Relaxed point defects in ZnMg8Se9 (P3m1)

Each is one defect in a periodic cell, named by the atoms that it adds and removes. Nearby atoms may have rearranged, and its site needn't be the most stable one. Unless it was free, the lattice is the bulk crystal's, which may come from another functional.

One interstitial Zn atom (Mg32Se36Zn5, charge +1, atomic moments summing to 0.5 μB), loosely relaxed in r2SCAN+rVV10:
73
Lattice="-5.754 -9.9662 0 -11.508 0 0 0 0 -12.6352" pbc="T T T"
Se -11.491 -8.794 -12.614
Se -13.418 -5.455 -12.617
Se -9.604 -5.467 -12.631
Se -7.704 -2.157 -12.602
Se -11.634 -2.105 -12.611
Zn -5.687 -9.727 -11.657
Mg -9.558 -7.686 -11.078
Mg -11.493 -4.368 -11.064
Mg -7.679 -4.376 -11.064
Mg -3.836 -4.386 -11.071
Mg -5.756 -1.035 -11.072
Mg -13.381 -7.665 -11.045
Zn -2.281 -1.348 -10.956
Zn -5.675 -7.233 -10.909
Zn -9.212 -1.171 -10.841
Se -9.546 -9.913 -9.507
Se -7.681 -6.561 -9.457
Se -9.566 -3.28 -9.463
Se -5.741 -3.26 -9.471
Se -1.909 -3.301 -9.457
Se -13.337 -9.884 -9.416
Se -11.469 -6.58 -9.445
Se -15.278 -6.538 -9.418
Se -17.203 -9.939 -9.246
Mg -5.747 -7.669 -7.872
Mg -13.387 -7.674 -7.829
Mg -9.573 -7.674 -7.847
Mg -11.47 -4.392 -7.836
Mg -7.643 -4.361 -7.849
Mg -3.864 -4.352 -7.836
Mg -9.538 -1.082 -7.815
Mg -5.723 -1.089 -7.844
Mg -1.917 -1.074 -7.85
Se -15.325 -8.792 -6.299
Se -11.493 -8.806 -6.324
Se -7.674 -8.803 -6.317
Se -13.418 -5.47 -6.312
Se -9.575 -5.472 -6.298
Se -5.755 -5.488 -6.282
Se -11.504 -2.184 -6.297
Se -7.665 -2.162 -6.266
Se -3.83 -2.158 -6.288
Mg -9.608 -9.878 -4.76
Mg -5.752 -9.912 -4.827
Mg -13.433 -9.889 -4.738
Mg -11.503 -6.582 -4.73
Mg -7.693 -6.595 -4.736
Mg -3.817 -6.593 -4.743
Mg -9.611 -3.274 -4.717
Mg -5.76 -3.28 -4.742
Mg -1.904 -3.3 -4.746
Se -3.856 -4.382 -3.153
Se -5.784 -1.061 -3.158
Se -1.98 -1.081 -3.208
Se -13.433 -7.699 -3.143
Se -9.606 -7.696 -3.146
Se -5.77 -7.692 -3.149
Se -11.521 -4.367 -3.114
Se -7.701 -4.37 -3.145
Se -9.641 -1.044 -3.108
Zn -5.902 -9.917 -1.919
Mg -13.424 -9.926 -1.555
Mg -9.641 -9.933 -1.582
Mg -11.521 -6.591 -1.55
Mg -7.683 -6.582 -1.557
Mg -3.845 -6.583 -1.552
Mg -5.801 -3.27 -1.612
Mg -1.961 -3.269 -1.564
Mg -9.628 -3.239 -1.525
Se -7.74 -8.836 -0.122
Se -15.195 -8.761 -0.007
Se -5.768 -5.444 -0.012
Se -3.902 -2.187 -0.007

Se in place of one Mg atom (Mg31Se37Zn4, charge +2), loosely relaxed in r2SCAN+rVV10:
72
Lattice="-5.754 -9.9662 0 -11.508 0 0 0 0 -12.6352" pbc="T T T"
Se -15.414 -8.895 -12.58
Se -7.599 -8.92 -12.599
Se -11.519 -2.125 -12.593
Mg -13.412 -7.743 -11.088
Mg -9.595 -7.747 -11.096
Mg -11.507 -4.438 -11.093
Mg -7.691 -4.44 -11.069
Mg -3.812 -4.44 -11.061
Mg -5.752 -1.083 -11.063
Zn -5.749 -7.915 -10.931
Zn -9.73 -1.017 -10.93
Zn -1.749 -1.009 -10.926
Se -7.621 -6.657 -9.555
Se -9.568 -3.278 -9.551
Se -3.795 -0.022 -9.553
Se -11.5 -6.642 -9.469
Se -3.855 -6.648 -9.532
Se -5.747 -3.321 -9.496
Se -1.915 -3.283 -9.548
Se -7.684 -0.022 -9.536
Se -17.248 -9.958 -9.428
Mg -13.428 -7.752 -7.896
Mg -9.582 -7.757 -7.901
Mg -5.744 -7.696 -7.872
Mg -11.506 -4.422 -7.899
Mg -7.655 -4.423 -7.898
Mg -3.843 -4.423 -7.897
Mg -9.534 -1.131 -7.872
Mg -5.749 -1.121 -7.9
Mg -1.955 -1.133 -7.874
Se -15.352 -8.867 -6.355
Se -7.658 -8.862 -6.366
Se -11.502 -2.203 -6.365
Se -11.508 -8.883 -6.328
Se -13.451 -5.521 -6.321
Se -9.571 -5.527 -6.34
Se -5.756 -5.54 -6.314
Se -7.67 -2.217 -6.312
Se -3.834 -2.213 -6.322
Mg -13.485 -9.956 -4.788
Mg -9.536 -9.952 -4.797
Mg -15.367 -6.705 -4.79
Mg -7.665 -6.692 -4.792
Mg -11.512 -6.643 -4.799
Mg -13.385 -3.275 -4.797
Mg -9.627 -3.289 -4.791
Mg -5.75 -3.325 -4.807
Mg -0.004 -0.001 -4.74
Se -13.438 -7.754 -3.177
Se -9.596 -7.755 -3.189
Se -11.517 -4.428 -3.186
Se -7.691 -4.44 -3.155
Se -3.833 -4.439 -3.155
Se -5.761 -1.102 -3.157
Se -1.912 -1.102 -3.154
Se -5.767 -7.771 -3.133
Se -9.617 -1.106 -3.129
Mg -13.46 -9.926 -1.572
Mg -9.565 -9.926 -1.581
Mg -15.33 -6.695 -1.571
Mg -7.702 -6.686 -1.573
Mg -11.514 -6.646 -1.584
Mg -13.379 -3.316 -1.579
Mg -9.641 -3.328 -1.573
Zn -0.008 -0.002 -1.589
Se -5.749 -3.329 -1.54
Se -5.763 -5.482 -0.058
Se -3.901 -2.25 -0.083
Se -7.63 -2.245 -0.061
Se -11.509 -8.862 -0.024
Se -13.432 -5.535 -0.024
Se -9.598 -5.541 -0.021

Se in place of one Mg atom (Mg31Se37Zn4, charge -2), loosely relaxed in r2SCAN+rVV10:
72
Lattice="-5.754 -9.9662 0 -11.508 0 0 0 0 -12.6352" pbc="T T T"
Se -15.288 -8.932 -12.629
Se -11.489 -8.893 -12.599
Se -9.583 -5.551 -12.611
Se -7.665 -2.222 -12.584
Se -3.595 -1.977 -12.58
Se -6.153 -6.395 -12.44
Se -4.793 -4.328 -12.366
Mg -13.388 -7.673 -11.085
Mg -7.46 -4.484 -11.06
Mg -11.538 -4.427 -11.086
Zn -9.516 -1.16 -11.132
Mg -9.515 -7.756 -11.03
Mg -5.667 -1.184 -11.033
Zn -1.85 -1.16 -11.02
Zn -5.365 -7.926 -10.81
Se -11.478 -0.025 -9.562
Se -13.423 -9.958 -9.498
Se -13.346 -3.26 -9.475
Se -9.559 -3.313 -9.52
Se -9.573 -9.941 -9.419
Se -15.285 -6.687 -9.419
Se -11.477 -6.634 -9.447
Se -7.696 -6.643 -9.339
Se -5.847 -3.231 -9.297
Mg -3.822 -4.374 -8.168
Mg -13.431 -7.769 -7.884
Mg -5.735 -7.718 -7.863
Mg -11.499 -4.372 -7.906
Mg -7.703 -4.405 -7.853
Mg -9.542 -1.122 -7.938
Mg -5.788 -1.075 -7.852
Mg -1.914 -1.124 -7.909
Mg -9.59 -7.728 -7.845
Se -13.442 -5.513 -6.352
Se -15.357 -8.879 -6.3
Se -11.525 -8.854 -6.292
Se -7.654 -8.876 -6.311
Se -9.614 -5.504 -6.271
Se -5.75 -5.542 -6.294
Se -11.476 -2.176 -6.314
Se -3.823 -2.212 -6.333
Se -7.71 -2.19 -6.225
Mg -7.644 -6.655 -4.793
Mg -11.583 -6.605 -4.761
Mg -13.414 -3.313 -4.773
Mg -5.725 -3.34 -4.816
Mg -3.796 -0.046 -4.787
Mg -13.478 -9.935 -4.707
Mg -3.838 -6.639 -4.728
Mg -9.614 -3.293 -4.705
Mg -11.495 -0.002 -4.682
Se -9.632 -7.779 -3.215
Se -13.454 -7.741 -3.153
Se -11.503 -4.413 -3.168
Se -3.823 -4.41 -3.201
Se -5.759 -1.101 -3.165
Se -1.893 -1.117 -3.183
Se -5.765 -7.777 -3.137
Se -7.662 -4.47 -3.112
Se -9.596 -1.103 -3.075
Mg -5.821 -3.245 -1.698
Mg -9.588 -9.953 -1.594
Mg -7.835 -6.777 -1.643
Mg -13.398 -9.957 -1.511
Zn -5.745 -9.909 -1.468
Mg -11.472 -6.679 -1.548
Mg -13.409 -3.339 -1.51
Mg -9.578 -3.344 -1.501
Mg -3.896 -6.454 -1.368
Se -13.227 -5.596 -0.089
Se -7.717 -9.019 -0.02
Se -11.426 -2.154 0

Se in place of one Mg atom (Mg31Se37Zn4, charge -4), loosely relaxed in r2SCAN+rVV10:
72
Lattice="-5.754 -9.9662 0 -11.508 0 0 0 0 -12.6352" pbc="T T T"
Se -5.812 -5.938 -12.434
Se -8.052 -2.051 -12.418
Se -3.143 -1.82 -12.195
Mg -4.003 -4.257 -11.429
Mg -5.686 -1.329 -11.415
Zn -5.917 -7.938 -11.176
Mg -7.616 -4.394 -11.216
Zn -9.868 -1.198 -11.172
Mg -13.513 -7.806 -11.118
Mg -9.577 -7.792 -11.13
Mg -11.546 -4.398 -11.129
Zn -1.781 -0.999 -10.557
Se -17.13 -9.898 -9.621
Se -11.506 -6.642 -9.585
Se -5.724 -3.309 -9.562
Se -13.364 -9.938 -9.494
Se -15.294 -6.616 -9.501
Se -7.712 -6.64 -9.493
Se -9.606 -3.367 -9.489
Se -9.574 -9.881 -9.394
Se -13.34 -3.343 -9.39
Mg -13.416 -7.747 -7.98
Mg -5.715 -7.599 -7.965
Mg -9.432 -1.153 -7.968
Mg -9.598 -7.703 -7.926
Mg -11.476 -4.46 -7.923
Mg -7.636 -4.413 -7.904
Mg -3.828 -4.436 -7.94
Mg -5.756 -1.103 -7.931
Mg -2.024 -1.175 -7.741
Se -15.371 -8.875 -6.399
Se -7.625 -8.861 -6.369
Se -11.504 -8.796 -6.398
Se -13.378 -5.564 -6.4
Se -9.598 -5.539 -6.374
Se -5.755 -5.545 -6.391
Se -11.483 -2.171 -6.364
Se -7.677 -2.214 -6.39
Se -3.87 -2.234 -6.339
Mg -13.467 -9.944 -4.877
Mg -15.347 -6.689 -4.876
Mg -9.605 -9.949 -4.835
Mg -11.511 -6.644 -4.774
Mg -7.66 -6.644 -4.826
Mg -13.417 -3.341 -4.838
Mg -9.582 -3.31 -4.823
Mg -0.008 -0.002 -4.723
Se -3.631 -4.623 -3.342
Se -5.825 -0.834 -3.341
Se -13.448 -7.762 -3.213
Se -9.592 -7.766 -3.227
Se -5.769 -7.76 -3.235
Se -7.853 -4.535 -3.236
Se -11.523 -4.428 -3.23
Mg -5.715 -3.301 -3.206
Se -9.605 -1.112 -3.234
Se -1.978 -1.141 -3.208
Mg -11.525 -6.654 -1.637
Mg -7.672 -6.625 -1.605
Mg -3.897 -6.64 -1.599
Mg -9.555 -3.333 -1.606
Mg -7.698 -0.053 -1.598
Mg -2.113 -3.298 -1.539
Mg -3.91 -0.191 -1.533
Zn -0.072 -0.043 -1.444
Se -5.352 -3.083 -0.782
Se -15.349 -8.86 -0.164
Se -7.715 -8.8 -0.212
Se -11.471 -2.298 -0.231
Se -11.522 -8.884 -0.032
Se -9.649 -5.57 -0.028
Se -13.46 -5.539 -0.024

Se in place of one Mg atom (Mg31Se37Zn4, charge +1, atomic moments summing to 0.7 μB), loosely relaxed in r2SCAN+rVV10:
72
Lattice="-5.754 -9.9662 0 -11.508 0 0 0 0 -12.6352" pbc="T T T"
Se -15.337 -9.024 -12.603
Se -7.656 -9.025 -12.614
Se -11.522 -2.171 -12.617
Se -5.758 -5.834 -12.481
Mg -13.431 -7.759 -11.088
Mg -9.579 -7.761 -11.093
Mg -7.659 -4.491 -11.074
Mg -3.844 -4.489 -11.07
Mg -11.507 -4.441 -11.108
Mg -5.754 -1.095 -11.067
Zn -5.76 -7.832 -11.006
Zn -9.734 -1.016 -10.938
Zn -1.763 -1.015 -10.94
Se -9.569 -3.257 -9.576
Se -1.919 -3.261 -9.572
Se -5.744 -9.899 -9.481
Se -15.32 -6.649 -9.461
Se -11.503 -6.622 -9.492
Se -7.676 -6.647 -9.47
Se -5.745 -3.334 -9.495
Se -7.669 -0.016 -9.518
Se -3.817 -0.018 -9.537
Mg -13.423 -7.722 -7.897
Mg -9.587 -7.721 -7.902
Mg -5.747 -7.667 -7.878
Mg -11.506 -4.402 -7.916
Mg -7.665 -4.408 -7.891
Mg -3.838 -4.411 -7.89
Mg -9.537 -1.104 -7.885
Mg -5.749 -1.109 -7.895
Mg -1.956 -1.101 -7.887
Se -11.507 -8.824 -6.374
Se -7.658 -8.845 -6.352
Se -11.503 -2.179 -6.385
Se -15.359 -8.852 -6.344
Se -13.436 -5.491 -6.322
Se -9.586 -5.494 -6.331
Se -5.758 -5.512 -6.293
Se -7.671 -2.206 -6.323
Se -3.831 -2.199 -6.335
Mg -13.465 -9.917 -4.807
Mg -9.557 -9.916 -4.809
Mg -7.667 -6.664 -4.775
Mg -3.855 -6.672 -4.777
Mg -11.513 -6.622 -4.786
Mg -9.618 -3.281 -4.787
Mg -1.887 -3.269 -4.792
Mg -5.76 -9.963 -4.736
Mg -5.752 -3.272 -4.735
Se -5.762 -0.958 -3.289
Se -13.447 -7.73 -3.174
Se -9.588 -7.731 -3.182
Se -11.514 -4.416 -3.181
Se -3.826 -4.447 -3.158
Se -9.608 -1.118 -3.151
Se -1.915 -1.109 -3.165
Se -5.763 -7.791 -3.12
Se -7.688 -4.449 -3.147
Mg -13.422 -9.958 -1.605
Mg -9.597 -9.95 -1.612
Mg -7.673 -6.695 -1.55
Mg -11.514 -6.648 -1.583
Mg -13.394 -3.326 -1.583
Mg -9.623 -3.333 -1.574
Zn -11.505 -0.032 -1.574
Mg -15.357 -6.699 -1.548
Se -5.743 -3.328 -1.51
Se -7.592 -2.299 -0.066
Se -3.924 -2.285 -0.09
Se -11.507 -8.869 -0.023
Se -13.441 -5.554 -0.021
Se -9.588 -5.561 -0.02

Se in place of one Mg atom (Mg31Se37Zn4, charge -1, atomic moments summing to 0.6 μB), loosely relaxed in r2SCAN+rVV10:
72
Lattice="-5.754 -9.9662 0 -11.508 0 0 0 0 -12.6352" pbc="T T T"
Se -15.305 -8.985 -12.623
Se -11.517 -8.855 -12.614
Se -9.626 -5.555 -12.619
Se -7.605 -2.28 -12.589
Se -11.393 -2.176 -12.627
Se -5.969 -6.153 -12.472
Se -3.447 -1.787 -12.508
Se -4.543 -4.063 -12.21
Mg -13.428 -7.691 -11.065
Mg -11.589 -4.432 -11.071
Zn -9.5 -1.201 -11.088
Mg -9.539 -7.77 -11.035
Mg -7.654 -4.517 -11.021
Mg -5.686 -1.106 -11.027
Zn -5.415 -7.904 -10.904
Zn -1.752 -1.139 -10.89
Se -11.47 -0.001 -9.553
Se -11.507 -6.638 -9.457
Se -9.586 -3.316 -9.503
Se -7.677 -0.011 -9.503
Se -9.58 -9.935 -9.402
Se -15.312 -6.706 -9.422
Se -7.702 -6.653 -9.383
Se -13.36 -3.273 -9.439
Se -5.852 -3.268 -9.396
Mg -3.846 -4.4 -8.153
Mg -13.452 -7.771 -7.879
Mg -9.602 -7.731 -7.851
Mg -5.742 -7.726 -7.881
Mg -11.527 -4.39 -7.885
Mg -7.708 -4.433 -7.858
Mg -9.55 -1.135 -7.911
Mg -5.78 -1.092 -7.863
Mg -1.924 -1.129 -7.863
Se -15.361 -8.901 -6.307
Se -11.539 -8.864 -6.296
Se -7.658 -8.87 -6.315
Se -13.464 -5.52 -6.331
Se -9.621 -5.511 -6.286
Se -5.757 -5.543 -6.31
Se -11.484 -2.186 -6.308
Se -7.686 -2.219 -6.26
Se -3.841 -2.231 -6.322
Mg -7.654 -6.656 -4.792
Mg -3.852 -6.661 -4.766
Mg -11.577 -6.614 -4.781
Mg -5.727 -3.355 -4.792
Mg -1.922 -3.324 -4.766
Mg -3.815 -0.029 -4.796
Mg -9.613 -3.303 -4.72
Mg -11.496 -0.017 -4.695
Mg -7.71 -0.01 -4.726
Se -13.446 -7.775 -3.173
Se -5.765 -7.8 -3.152
Se -9.63 -7.749 -3.221
Se -11.515 -4.419 -3.169
Se -1.9 -1.113 -3.176
Se -7.667 -4.475 -3.124
Se -3.849 -4.445 -3.13
Se -9.59 -1.124 -3.089
Se -5.73 -1.121 -3.134
Mg -5.807 -3.31 -1.671
Mg -9.569 -9.857 -1.618
Mg -11.519 -6.654 -1.576
Mg -7.786 -6.743 -1.611
Mg -15.357 -6.707 -1.536
Mg -13.38 -3.301 -1.538
Mg -9.569 -3.342 -1.518
Mg -7.636 -0.041 -1.529
Zn -0.028 -0.004 -1.477
Se -13.375 -5.576 -0.093
Se -7.66 -8.9 -0.032

Se in place of one Mg atom (Mg31Se37Zn4, charge -3, atomic moments summing to 0.6 μB), loosely relaxed in r2SCAN+rVV10:
72
Lattice="-5.754 -9.9662 0 -11.508 0 0 0 0 -12.6352" pbc="T T T"
Se -3.288 -1.653 -12.59
Se -5.909 -5.998 -12.468
Se -7.994 -2.078 -12.453
Mg -5.719 -1.252 -11.276
Mg -11.532 -4.4 -11.157
Mg -7.653 -4.421 -11.163
Zn -9.768 -1.134 -11.172
Zn -5.889 -7.957 -11.102
Mg -13.478 -7.79 -11.137
Mg -9.587 -7.774 -11.139
Mg -3.911 -4.55 -11.125
Zn -1.815 -1.021 -10.836
Se -17.195 -9.964 -9.605
Se -11.521 -6.644 -9.565
Se -1.923 -3.327 -9.555
Se -13.377 -9.958 -9.513
Se -9.6 -9.93 -9.496
Se -15.323 -6.666 -9.493
Se -7.724 -6.646 -9.489
Se -9.609 -3.357 -9.518
Se -5.752 -3.339 -9.505
Mg -13.401 -7.77 -7.97
Mg -11.498 -4.445 -7.971
Mg -9.459 -1.162 -7.961
Mg -9.608 -7.73 -7.944
Mg -5.761 -7.655 -7.94
Mg -7.652 -4.417 -7.877
Mg -3.877 -4.424 -7.878
Mg -5.762 -1.136 -7.91
Mg -2.001 -1.147 -7.876
Se -15.349 -8.875 -6.397
Se -7.658 -8.858 -6.401
Se -11.505 -8.833 -6.383
Se -5.76 -5.58 -6.383
Se -13.397 -5.545 -6.43
Se -9.613 -5.538 -6.368
Se -11.498 -2.203 -6.418
Se -7.694 -2.205 -6.376
Se -3.817 -2.202 -6.391
Mg -15.358 -6.674 -4.857
Mg -1.916 -3.305 -4.862
Mg -3.844 -0.027 -4.863
Mg -5.756 -9.965 -4.792
Mg -11.545 -6.626 -4.804
Mg -7.646 -6.621 -4.834
Mg -9.574 -3.304 -4.823
Mg -7.686 -0.019 -4.829
Se -9.608 -7.726 -3.261
Se -3.626 -4.581 -3.306
Se -1.912 -1.083 -3.291
Se -13.446 -7.757 -3.219
Se -5.772 -7.771 -3.223
Se -7.812 -4.497 -3.185
Se -11.525 -4.411 -3.231
Se -9.618 -1.101 -3.215
Se -5.776 -0.9 -3.215
Mg -5.68 -3.326 -2.865
Mg -9.615 -9.834 -1.686
Mg -11.555 -6.631 -1.621
Mg -7.715 -6.631 -1.62
Mg -3.904 -6.627 -1.583
Mg -9.584 -3.318 -1.584
Mg -1.973 -3.287 -1.609
Mg -7.701 -0.028 -1.574
Zn -0.043 -0.005 -1.564
Se -5.133 -3.367 -0.399
Se -7.673 -8.795 -0.157
Se -11.483 -2.218 -0.152
Se -15.36 -8.861 -0.124
Se -11.542 -8.843 -0.035
Se -9.664 -5.559 -0.036
Se -13.468 -5.516 -0.043

Mg in place of one Se atom (Mg33Se35Zn4, charge +2), loosely relaxed in r2SCAN+rVV10:
72
Lattice="-5.754 -9.9662 0 -11.508 0 0 0 0 -12.6352" pbc="T T T"
Se -13.453 -5.525 -12.625
Se -5.805 -5.543 -12.626
Se -7.765 -2.158 -12.632
Se -3.84 -2.166 -12.615
Se -11.612 -2.044 -12.628
Mg -6.861 -9.347 -12.279
Mg -13.407 -7.733 -11.06
Mg -9.61 -7.729 -11.108
Mg -11.506 -4.439 -11.072
Mg -7.72 -4.37 -11.094
Mg -3.855 -4.42 -11.075
Mg -5.828 -1.093 -11.085
Zn -9.649 -1.076 -11.04
Zn -5.582 -7.365 -10.855
Zn -2.184 -1.459 -10.82
Se -5.84 -9.913 -9.645
Se -7.659 -6.631 -9.552
Se -13.467 -9.944 -9.511
Se -11.481 -6.653 -9.471
Se -9.615 -3.281 -9.519
Se -5.756 -3.313 -9.493
Se -3.838 0.001 -9.535
Se -15.294 -6.607 -9.443
Se -13.422 -3.393 -9.432
Mg -13.384 -7.772 -7.86
Mg -9.569 -7.758 -7.893
Mg -5.765 -7.745 -7.871
Mg -11.461 -4.453 -7.861
Mg -7.667 -4.401 -7.895
Mg -9.58 -1.109 -7.918
Mg -5.772 -1.118 -7.888
Mg -1.927 -1.097 -7.86
Mg -3.883 -4.4 -7.826
Se -15.354 -8.865 -6.355
Se -11.507 -2.204 -6.354
Se -11.486 -8.862 -6.335
Se -7.67 -8.855 -6.345
Se -13.423 -5.538 -6.321
Se -9.573 -5.55 -6.343
Se -5.769 -5.544 -6.319
Se -7.675 -2.211 -6.337
Se -3.832 -2.196 -6.308
Mg -9.578 -9.952 -4.75
Mg -5.754 -9.962 -4.849
Mg -13.387 -9.943 -4.798
Mg -7.681 -6.654 -4.755
Mg -11.522 -6.636 -4.759
Mg -3.839 -6.642 -4.77
Mg -9.593 -3.372 -4.799
Mg -5.771 -3.314 -4.762
Mg -1.921 -3.323 -4.765
Se -13.456 -7.758 -3.159
Se -11.528 -4.408 -3.163
Se -7.678 -4.444 -3.163
Se -3.862 -4.417 -3.157
Se -9.514 -1.163 -3.224
Se -5.74 -1.1 -3.156
Se -9.593 -7.755 -3.138
Se -5.785 -7.788 -3.126
Se -1.891 -1.06 -3.111
Zn -11.264 -0.129 -1.963
Mg -13.411 -9.963 -1.588
Mg -9.604 -9.931 -1.563
Mg -11.544 -6.623 -1.583
Mg -7.714 -6.646 -1.567
Mg -3.86 -6.618 -1.584
Mg -9.598 -3.336 -1.583
Mg -5.809 -3.294 -1.597
Mg -1.948 -3.314 -1.577
Se -15.562 -8.854 0
Se -11.522 -8.839 -0.007
Se -9.62 -5.522 -0.014

Mg in place of one Se atom (Mg33Se35Zn4, charge +4), loosely relaxed in r2SCAN+rVV10:
72
Lattice="-5.754 -9.9662 0 -11.508 0 0 0 0 -12.6352" pbc="T T T"
Se -11.456 -8.83 -12.61
Se -5.802 -5.701 -12.602
Se -9.581 -5.612 -12.616
Se -3.707 -2.071 -12.587
Mg -13.466 -7.7 -11.053
Mg -11.552 -4.396 -11.062
Mg -3.865 -4.409 -11.077
Mg -7.723 -4.401 -11.046
Mg -5.795 -1.077 -11.039
Mg -9.817 -7.616 -10.909
Zn -5.758 -7.431 -10.807
Zn -2.21 -1.251 -10.78
Zn -9.805 -0.913 -10.498
Se -6.078 -9.772 -9.853
Se -13.518 -9.928 -9.481
Se -9.696 -9.886 -9.488
Se -7.776 -6.581 -9.512
Se -3.874 -6.623 -9.457
Se -5.776 -3.305 -9.488
Se -1.946 -3.298 -9.46
Se -9.648 -3.216 -9.51
Se -11.618 -6.562 -9.429
Mg -5.848 -7.687 -7.852
Mg -7.703 -4.372 -7.874
Mg -3.906 -4.388 -7.867
Mg -5.81 -1.108 -7.866
Mg -13.502 -7.718 -7.835
Mg -9.682 -7.692 -7.827
Mg -11.56 -4.364 -7.842
Mg -2.019 -1.054 -7.845
Mg -9.523 -1.149 -7.693
Se -15.449 -8.853 -6.338
Se -11.573 -8.83 -6.331
Se -7.743 -8.813 -6.35
Se -13.501 -5.491 -6.334
Se -9.647 -5.491 -6.34
Se -5.812 -5.523 -6.325
Se -7.68 -2.209 -6.278
Se -3.877 -2.172 -6.319
Se -11.566 -2.125 -6.34
Mg -13.477 -9.913 -4.803
Mg -9.643 -9.914 -4.796
Mg -5.867 -9.899 -4.803
Mg -11.565 -6.618 -4.801
Mg -7.742 -6.621 -4.798
Mg -3.896 -6.599 -4.799
Mg -9.663 -3.31 -4.807
Mg -5.757 -3.327 -4.82
Mg -1.988 -3.295 -4.796
Se -13.484 -7.699 -3.212
Se -11.59 -4.435 -3.232
Se -7.72 -4.396 -3.229
Se -3.9 -4.398 -3.153
Se -5.807 -1.103 -3.231
Se -9.599 -7.751 -3.088
Se -5.839 -7.746 -3.113
Se -9.581 -1.123 -3.103
Se -1.976 -1.041 -3.125
Mg -5.808 -9.953 -1.761
Mg -13.204 -9.738 -1.689
Mg -7.702 -6.446 -1.689
Mg -9.71 -3.657 -1.698
Mg -5.777 -3.323 -1.697
Mg -4.026 -0.076 -1.691
Mg -11.563 -6.62 -1.584
Mg -3.851 -6.61 -1.606
Mg -1.954 -3.326 -1.616
Zn -9.431 -1.224 -0.549
Se -11.528 -2.209 -0.061
Se -15.408 -8.88 -0.009
Se -13.46 -5.517 -0.003
Se -7.469 -2.332 -0.013

Mg in place of one Se atom (Mg33Se35Zn4, charge -2), relaxed in r2SCAN+rVV10:
72
Lattice="-5.754 -9.9662 0 -11.508 0 0 0 0 -12.6352" pbc="T T T"
Se -11.307 -8.9 -12.622
Se -9.451 -5.669 -12.625
Se -7.729 -2.165 -12.601
Mg -6.404 -9.652 -12.084
Zn -6.241 -7.334 -11.152
Mg -13.438 -7.764 -11.101
Mg -3.81 -4.454 -11.122
Mg -11.48 -4.428 -11.113
Mg -7.687 -4.369 -11.087
Zn -9.622 -1.118 -11.073
Mg -5.788 -1.103 -11.087
Zn -2.466 -1.061 -11.131
Mg -9.357 -7.866 -11.031
Se -13.438 -9.953 -9.491
Se -11.518 -6.627 -9.492
Se -3.893 -6.616 -9.547
Se -9.59 -3.294 -9.492
Se -5.77 -3.29 -9.523
Se -1.956 -3.293 -9.543
Se -11.448 -0.003 -9.421
Se -9.719 -9.927 -9.331
Se -7.754 -6.5 -9.311
Mg -5.755 -7.74 -7.979
Mg -3.852 -4.417 -7.955
Mg -1.908 -1.087 -8
Mg -13.46 -7.731 -7.938
Mg -11.529 -4.408 -7.935
Mg -9.617 -1.071 -7.926
Mg -5.821 -1.09 -7.856
Mg -9.666 -7.706 -7.815
Mg -7.69 -4.334 -7.845
Se -13.431 -5.532 -6.363
Se -5.768 -5.488 -6.369
Se -3.876 -2.213 -6.374
Se -15.345 -8.814 -6.335
Se -11.547 -8.817 -6.257
Se -7.701 -8.839 -6.33
Se -9.637 -5.516 -6.266
Se -11.536 -2.231 -6.343
Se -7.728 -2.163 -6.346
Mg -5.77 -9.957 -4.849
Mg -3.812 -6.579 -4.809
Mg -1.959 -3.38 -4.817
Mg -5.783 -3.295 -4.785
Mg -13.498 -9.945 -4.715
Mg -11.521 -6.631 -4.721
Mg -7.686 -6.606 -4.727
Mg -9.641 -3.261 -4.723
Mg -3.879 -0.014 -4.729
Se -5.704 -7.64 -3.32
Se -1.988 -1.228 -3.328
Se -11.513 -4.47 -3.155
Se -7.718 -4.377 -3.216
Se -3.834 -4.442 -3.198
Se -9.692 -1.052 -3.161
Se -5.823 -1.093 -3.198
Se -9.466 -7.832 -3.053
Se -13.395 -7.732 -3.142
Zn -6.133 -9.757 -1.949
Mg -5.869 -3.275 -1.671
Mg -13.443 -9.962 -1.556
Mg -15.331 -6.67 -1.559
Mg -13.385 -3.321 -1.556
Mg -9.577 -3.339 -1.559
Mg -11.412 -6.691 -1.53
Mg -7.436 -7.069 -1.317
Mg -3.388 -0.048 -1.342
Se -5.745 -5.399 -0.121
Se -3.97 -2.335 -0.147
Se -15.243 -8.868 0
Se -13.374 -5.569 -0.026
Se -11.397 -2.333 -0.012
